Relaxed structures: Tl2VCS

In Tl2VCS, every Tl atom was replaced by K, In or Au. Each began in the structure of Tl2VCS, and the atoms and the lattice relaxed within its symmetry.

Tl2VCS (P-6m2), spin-polarized, relaxed in BLYP (SIESTA):
{"group": "P-6m2", "cell": {"a": 3.635, "c": 9.825}, "sites": [["C", "1b", 0, 0, 0.5], ["S", "1a", 0, 0, 0], ["Tl", "2h", "1/3", "2/3", 0.2031], ["V", "1d", "1/3", "2/3", 0.5]]}

K2VCS (P-6m2), spin-polarized, unstable to distortion according to a learned potential, relaxed in LDA (VASP):
{"group": "P-6m2", "cell": {"a": 3.391, "c": 10.575}, "sites": [["C", "1b", 0, 0, 0.5], ["K", "2h", "1/3", "2/3", 0.2012], ["S", "1a", 0, 0, 0], ["V", "1d", "1/3", "2/3", 0.5]]}

K2VCS (P-6m2), spin-polarized, unstable to distortion according to a learned potential, relaxed in BLYP (SIESTA):
{"group": "P-6m2", "cell": {"a": 3.577, "c": 10.981}, "sites": [["C", "1b", 0, 0, 0.5], ["K", "2h", "1/3", "2/3", 0.1965], ["S", "1a", 0, 0, 0], ["V", "1d", "1/3", "2/3", 0.5]]}

In2VCS (P-6m2), spin-polarized, relaxed in PBE (GPAW):
{"group": "P-6m2", "cell": {"a": 3.477, "c": 9.306}, "sites": [["C", "1b", 0, 0, 0.5], ["In", "2h", "1/3", "2/3", 0.2016], ["S", "1a", 0, 0, 0], ["V", "1d", "1/3", "2/3", 0.5]]}

In2VCS (P-6m2), spin-polarized, relaxed in LDA (VASP) (doubtful):
{"group": "P-6m2", "cell": {"a": 3.388, "c": 9.072}, "sites": [["C", "1b", 0, 0, 0.5], ["In", "2h", "1/3", "2/3", 0.2033], ["S", "1a", 0, 0, 0], ["V", "1d", "1/3", "2/3", 0.5]]}

In2VCS (P-6m2), spin-polarized, relaxed in BLYP (SIESTA):
{"group": "P-6m2", "cell": {"a": 3.586, "c": 9.555}, "sites": [["C", "1b", 0, 0, 0.5], ["In", "2h", "1/3", "2/3", 0.2014], ["S", "1a", 0, 0, 0], ["V", "1d", "1/3", "2/3", 0.5]]}

Au2VCS (P-6m2), unstable to distortion according to a learned potential, relaxed in LDA (VASP):
{"group": "P-6m2", "cell": {"a": 3.245, "c": 8.733}, "sites": [["Au", "2h", "1/3", "2/3", 0.2064], ["C", "1b", 0, 0, 0.5], ["S", "1a", 0, 0, 0], ["V", "1d", "1/3", "2/3", 0.5]]}

Au2VCS (P-6m2), unstable to distortion according to a learned potential, relaxed in BLYP (SIESTA):
{"group": "P-6m2", "cell": {"a": 3.345, "c": 9.408}, "sites": [["Au", "2h", "1/3", "2/3", 0.2145], ["C", "1b", 0, 0, 0.5], ["S", "1a", 0, 0, 0], ["V", "1d", "1/3", "2/3", 0.5]]}

Au2VCS (P-6m2), held on the lattice of Tl2VCS, relaxed in PBE (GPAW):
{"group": "P-6m2", "cell": {"a": 3.532, "c": 9.478}, "sites": [["Au", "2h", "1/3", "2/3", 0.1969], ["C", "1b", 0, 0, 0.5], ["S", "1a", 0, 0, 0], ["V", "1d", "1/3", "2/3", 0.5]]}

Au2VCS (P-6m2), held on the lattice of Tl2VCS, relaxed in LDA (VASP):
{"group": "P-6m2", "cell": {"a": 3.421, "c": 9.234}, "sites": [["Au", "2h", "1/3", "2/3", 0.1982], ["C", "1b", 0, 0, 0.5], ["S", "1a", 0, 0, 0], ["V", "1d", "1/3", "2/3", 0.5]]}

Au2VCS (P-6m2), held on the lattice of Tl2VCS, relaxed in BLYP (SIESTA):
{"group": "P-6m2", "cell": {"a": 3.635, "c": 9.826}, "sites": [["Au", "2h", "1/3", "2/3", 0.2047], ["C", "1b", 0, 0, 0.5], ["S", "1a", 0, 0, 0], ["V", "1d", "1/3", "2/3", 0.5]]}
